Relaxed surfaces of Ca2PaP3 (C2/m)

Miller indices refer to the conventional cell with roughly a = 7.1 Å, b = 12.3 Å, c = 7.0 Å, beta = 109.7°. A slab's termination, or an adsorbate's site, needn't be the most stable one. Unless it was free, the lattice is the bulk crystal's, which may come from another functional.

A (131) slab (12 Ca, 18 P and 6 Pa atoms), relaxed in r2SCAN:
36
Lattice="9.1337 0 0 3.612 10.9988 0 0 0 21.5412" pbc="T T F"
P 7.159 3.75 7.799
P 2.049 5.622 7.773
P 5.3 7.249 7.84
P 3.592 10.822 7.768
Ca 6.434 0.933 7.916
Ca 9.969 2.746 7.932
Ca 6.373 10.081 7.895
P 3.666 2.01 8.01
Pa 4.608 4.59 7.965
Ca 8.221 6.39 7.963
Pa 2.759 8.295 7.968
P 9.252 9.085 8.021
P 4.526 4.468 10.64
Ca 7.314 3.647 10.737
P 11.752 8.297 10.664
P 6.526 10.165 10.736
Ca 0 0 10.771
P 6.22 0.834 10.806
Pa 3.651 1.821 10.761
Ca 1.806 5.499 10.771
Ca 5.431 7.352 10.804
Pa 9.094 9.178 10.78
P 0.993 2.702 10.878
P 8.219 6.53 10.901
P 3.494 1.914 13.52
P 9.079 8.989 13.531
Ca 6.373 0.918 13.646
Pa 9.987 2.703 13.573
Ca 4.525 4.609 13.578
Pa 8.138 6.408 13.576
Ca 2.776 8.253 13.609
Ca 6.311 10.066 13.626
P 7.445 3.75 13.701
P 5.587 7.249 13.742
P 9.153 0.177 13.773
P 10.697 5.377 13.768

A (131) slab with CO added as an adsorbate (1 C, 12 Ca, 1 O, 18 P and 6 Pa atoms), relaxed in r2SCAN with the first 22 atoms held:
38
Lattice="9.1337 0 0 3.612 10.9988 0 0 0 21.5412" pbc="T T F"
P 7.159 3.75 6.549
P 2.049 5.622 6.523
P 3.592 10.822 6.518
P 5.3 7.249 6.59
Ca 6.373 10.081 6.645
Ca 6.434 0.933 6.666
Ca 9.969 2.746 6.682
Pa 4.608 4.59 6.715
Ca 8.221 6.39 6.713
Pa 2.759 8.295 6.718
P 3.666 2.01 6.76
P 9.252 9.085 6.771
P 4.526 4.468 9.39
P 11.752 8.297 9.414
Ca 0 0 9.521
Pa 3.651 1.821 9.511
Ca 7.314 3.647 9.487
Ca 1.806 5.499 9.521
Pa 9.094 9.178 9.53
P 6.526 10.165 9.486
P 6.22 0.834 9.556
Ca 5.431 7.352 9.554
P 1.003 2.695 9.594
P 8.219 6.531 9.652
P 3.499 1.891 12.283
Pa 9.985 2.697 12.332
Ca 4.523 4.604 12.337
Pa 8.14 6.4 12.328
P 9.085 8.986 12.279
Ca 6.359 0.918 12.404
Ca 2.77 8.216 12.37
Ca 6.328 10.04 12.368
P 7.433 3.746 12.457
P 10.699 5.385 12.519
P 5.587 7.242 12.489
P 9.15 0.153 12.551
C 1.326 1.63 14.615
O 1.558 1.126 15.613

A (131) slab with CO added as an adsorbate (1 C, 12 Ca, 1 O, 18 P and 6 Pa atoms), relaxed in r2SCAN with the first 22 atoms held:
38
Lattice="9.1337 0 0 3.612 10.9988 0 0 0 21.5412" pbc="T T F"
P 7.159 3.75 6.549
P 2.049 5.622 6.523
P 3.592 10.822 6.518
P 5.3 7.249 6.59
Ca 6.373 10.081 6.645
Ca 6.434 0.933 6.666
Ca 9.969 2.746 6.682
Pa 4.608 4.59 6.715
Ca 8.221 6.39 6.713
Pa 2.759 8.295 6.718
P 3.666 2.01 6.76
P 9.252 9.085 6.771
P 4.526 4.468 9.39
P 11.752 8.297 9.414
Ca 0 0 9.521
Pa 3.651 1.821 9.511
Ca 7.314 3.647 9.487
Ca 1.806 5.499 9.521
Pa 9.094 9.178 9.53
P 6.526 10.165 9.486
P 6.22 0.834 9.556
Ca 5.431 7.352 9.554
P 1.004 2.695 9.632
P 8.216 6.548 9.685
P 3.511 1.92 12.28
Ca 4.52 4.611 12.326
P 9.072 8.998 12.297
Ca 6.367 0.895 12.403
Pa 9.989 2.718 12.382
P 7.424 3.744 12.37
P 10.728 5.407 12.441
Pa 8.121 6.447 12.39
Ca 2.781 8.303 12.368
Ca 6.305 10.084 12.381
P 9.145 0.174 12.536
P 5.571 7.256 12.499
C 9.144 4.339 14.122
O 8.698 5.204 14.797

A (131) slab (12 Ca, 18 P and 6 Pa atoms), relaxed in HSE06+D4 with the first 22 atoms held:
36
Lattice="9.1337 0 0 3.612 10.9988 0 0 0 21.5412" pbc="T T F"
P 7.159 3.75 6.549
P 2.049 5.622 6.523
P 3.592 10.822 6.518
P 5.3 7.249 6.59
Ca 6.373 10.081 6.645
Ca 6.434 0.933 6.666
Ca 9.969 2.746 6.682
Pa 4.608 4.59 6.715
Ca 8.221 6.39 6.713
Pa 2.759 8.295 6.718
P 3.666 2.01 6.76
P 9.252 9.085 6.771
P 4.526 4.468 9.39
P 11.752 8.297 9.414
Ca 0 0 9.521
Pa 3.651 1.821 9.511
Ca 7.314 3.647 9.487
Ca 1.806 5.499 9.521
Pa 9.094 9.178 9.53
P 6.526 10.165 9.486
P 6.22 0.834 9.556
Ca 5.431 7.352 9.554
P 1.003 2.699 9.592
P 8.223 6.541 9.616
P 3.482 1.925 12.229
P 9.081 8.973 12.241
Pa 9.982 2.71 12.254
Ca 4.528 4.612 12.284
Pa 8.139 6.4 12.257
Ca 2.78 8.249 12.31
Ca 6.315 10.069 12.336
Ca 6.379 0.928 12.356
P 7.457 3.758 12.402
P 9.164 0.204 12.477
P 10.679 5.367 12.463
P 5.611 7.243 12.453

A (131) slab with CO added as an adsorbate (1 C, 12 Ca, 1 O, 18 P and 6 Pa atoms), relaxed in HSE06+D4 with the first 22 atoms held:
38
Lattice="9.1337 0 0 3.612 10.9988 0 0 0 21.5412" pbc="T T F"
P 7.159 3.75 6.549
P 2.049 5.622 6.523
P 3.592 10.822 6.518
P 5.3 7.249 6.59
Ca 6.373 10.081 6.645
Ca 6.434 0.933 6.666
Ca 9.969 2.746 6.682
Pa 4.608 4.59 6.715
Ca 8.221 6.39 6.713
Pa 2.759 8.295 6.718
P 3.666 2.01 6.76
P 9.252 9.085 6.771
P 4.526 4.468 9.39
P 11.752 8.297 9.414
Ca 0 0 9.521
Pa 3.651 1.821 9.511
Ca 7.314 3.647 9.487
Ca 1.806 5.499 9.521
Pa 9.094 9.178 9.53
P 6.526 10.165 9.486
P 6.22 0.834 9.556
Ca 5.431 7.352 9.554
P 1.014 2.694 9.563
P 8.224 6.541 9.621
P 3.489 1.9 12.242
P 9.086 8.969 12.239
Pa 9.977 2.702 12.258
Ca 4.525 4.606 12.294
Pa 8.143 6.391 12.258
Ca 2.776 8.214 12.325
Ca 6.332 10.042 12.328
Ca 6.364 0.925 12.366
P 7.444 3.752 12.409
P 9.16 0.178 12.504
P 10.683 5.375 12.466
P 5.611 7.237 12.452
C 1.332 1.685 14.55
O 1.569 1.186 15.541

A (131) slab with H added as an adsorbate (12 Ca, 1 H, 18 P and 6 Pa atoms, net moment 1 μB), relaxed in r2SCAN with the first 22 atoms held:
37
Lattice="9.1337 0 0 3.612 10.9988 0 0 0 21.5412" pbc="T T F"
P 7.159 3.75 6.549
P 2.049 5.622 6.523
P 3.592 10.822 6.518
P 5.3 7.249 6.59
Ca 6.373 10.081 6.645
Ca 6.434 0.933 6.666
Ca 9.969 2.746 6.682
Pa 4.608 4.59 6.715
Ca 8.221 6.39 6.713
Pa 2.759 8.295 6.718
P 3.666 2.01 6.76
P 9.252 9.085 6.771
P 4.526 4.468 9.39
P 11.752 8.297 9.414
Ca 0 0 9.521
Pa 3.651 1.821 9.511
Ca 7.314 3.647 9.487
Ca 1.806 5.499 9.521
Pa 9.094 9.178 9.53
P 6.526 10.165 9.486
P 6.22 0.834 9.556
Ca 5.431 7.352 9.554
P 0.985 2.692 9.608
P 8.215 6.536 9.645
P 3.494 1.881 12.282
Pa 9.981 2.766 12.314
Ca 4.509 4.6 12.33
Pa 8.119 6.403 12.32
P 9.069 8.993 12.275
Ca 6.333 10.029 12.337
Ca 6.27 0.958 12.413
Ca 2.735 8.136 12.371
P 7.385 3.767 12.466
P 10.699 5.436 12.524
P 5.568 7.25 12.493
P 9.033 0.033 12.564
H 0.721 0.409 13.694

A (131) slab with H added as an adsorbate (12 Ca, 1 H, 18 P and 6 Pa atoms, net moment 1 μB), relaxed in HSE06+D4 with the first 22 atoms held:
37
Lattice="9.1337 0 0 3.612 10.9988 0 0 0 21.5412" pbc="T T F"
P 7.159 3.75 6.549
P 2.049 5.622 6.523
P 3.592 10.822 6.518
P 5.3 7.249 6.59
Ca 6.373 10.081 6.645
Ca 6.434 0.933 6.666
Ca 9.969 2.746 6.682
Pa 4.608 4.59 6.715
Ca 8.221 6.39 6.713
Pa 2.759 8.295 6.718
P 3.666 2.01 6.76
P 9.252 9.085 6.771
P 4.526 4.468 9.39
P 11.752 8.297 9.414
Ca 0 0 9.521
Pa 3.651 1.821 9.511
Ca 7.314 3.647 9.487
Ca 1.806 5.499 9.521
Pa 9.094 9.178 9.53
P 6.526 10.165 9.486
P 6.22 0.834 9.556
Ca 5.431 7.352 9.554
P 0.993 2.689 9.576
P 8.22 6.544 9.613
P 3.502 1.885 12.239
P 9.064 8.978 12.23
Pa 9.981 2.782 12.264
Ca 4.514 4.606 12.298
Pa 8.12 6.396 12.257
Ca 2.737 8.135 12.329
Ca 6.334 10.027 12.3
Ca 6.276 0.96 12.375
P 7.382 3.782 12.416
P 9.03 0.021 12.51
P 10.69 5.455 12.474
P 5.59 7.246 12.455
H 0.645 0.388 13.684

A (131) slab (16 Ca, 24 P and 8 Pa atoms), relaxed in r2SCAN:
48
Lattice="9.1337 0 0 3.612 10.9988 0 0 0 24.4338" pbc="T T F"
P 7.161 3.752 7.795
P 2.049 5.621 7.763
P 5.296 7.25 7.845
P 3.592 10.821 7.765
Ca 6.433 0.935 7.92
Ca 9.974 2.742 7.933
Ca 6.371 10.081 7.905
P 3.671 2.008 8.013
Pa 4.609 4.588 7.975
Ca 8.216 6.395 7.963
Pa 2.754 8.295 7.964
P 9.251 9.089 8.01
Ca 9.128 -0.001 10.745
Ca 7.325 3.649 10.725
P 4.527 4.467 10.653
Ca 10.931 5.491 10.737
P 11.748 8.298 10.661
P 6.213 0.828 10.816
Pa 3.645 1.822 10.763
Ca 5.424 7.348 10.796
Pa 9.082 9.171 10.769
P 6.51 10.162 10.762
P 1.005 2.679 10.893
P 8.204 6.551 10.909
P 3.526 1.895 13.541
P 9.072 9.022 13.525
P 7.451 3.746 13.618
Ca 2.719 8.224 13.638
Ca 6.34 0.925 13.709
Pa 10.019 2.751 13.671
Ca 4.537 4.574 13.689
P 10.766 5.41 13.672
Pa 8.194 6.401 13.665
Ca 6.346 10.081 13.697
P 9.138 0.107 13.78
P 5.529 7.274 13.773
P 0.86 2.565 16.421
P 8.026 6.483 16.424
Ca 3.691 1.831 16.501
Ca 7.232 3.639 16.514
Ca 10.906 5.491 16.528
Pa 5.389 7.277 16.47
Ca 9.06 9.177 16.471
Pa 12.667 10.984 16.459
P 6.503 0.822 16.639
P 2.846 8.322 16.589
P 4.551 4.751 16.669
P 6.094 9.951 16.671

A (10-1) slab (16 Ca, 24 P and 8 Pa atoms), relaxed in r2SCAN:
48
Lattice="8.1605 0 0 0 12.304 0 0 0 24.4451" pbc="T T F"
P 6.009 2.197 7.771
P 2.292 6.152 7.767
P 6.009 10.107 7.771
Ca 4.104 0 7.913
Ca 8.084 0 7.883
P 5.941 6.152 7.868
P 2.122 2.185 8.017
Pa 4.12 4.068 7.977
Ca 8.145 4.143 7.968
Pa 4.12 8.236 7.977
Ca 8.145 8.161 7.968
P 2.122 10.119 8.017
P 0.142 0 10.735
Ca 6.097 1.997 10.749
P 3.991 4.004 10.659
P 3.991 8.3 10.659
Ca 6.097 10.307 10.749
P 3.877 0 10.819
Pa 2.009 2.05 10.766
Ca 2.02 6.152 10.757
Ca 6.109 6.152 10.772
Pa 2.009 10.254 10.766
P 0.05 3.997 10.92
P 0.05 8.307 10.92
P 1.927 2.155 13.525
P 1.927 10.149 13.525
P 6.26 6.152 13.626
Ca 4.028 0 13.673
Ca 8.118 0 13.688
Pa 8.128 4.102 13.68
Ca 4.041 4.155 13.696
P 1.835 6.152 13.71
Ca 4.041 8.149 13.696
Pa 8.128 8.202 13.68
P 6.147 2.148 13.786
P 6.147 10.156 13.786
P 8.015 3.967 16.428
P 8.015 8.337 16.428
Ca 1.993 2.009 16.477
Pa 6.017 2.084 16.468
Ca 6.033 6.152 16.533
Pa 6.017 10.22 16.468
Ca 1.993 10.295 16.477
P 4.197 0 16.577
Ca 2.054 6.152 16.562
P 7.845 0 16.678
P 4.129 3.955 16.674
P 4.129 8.349 16.674
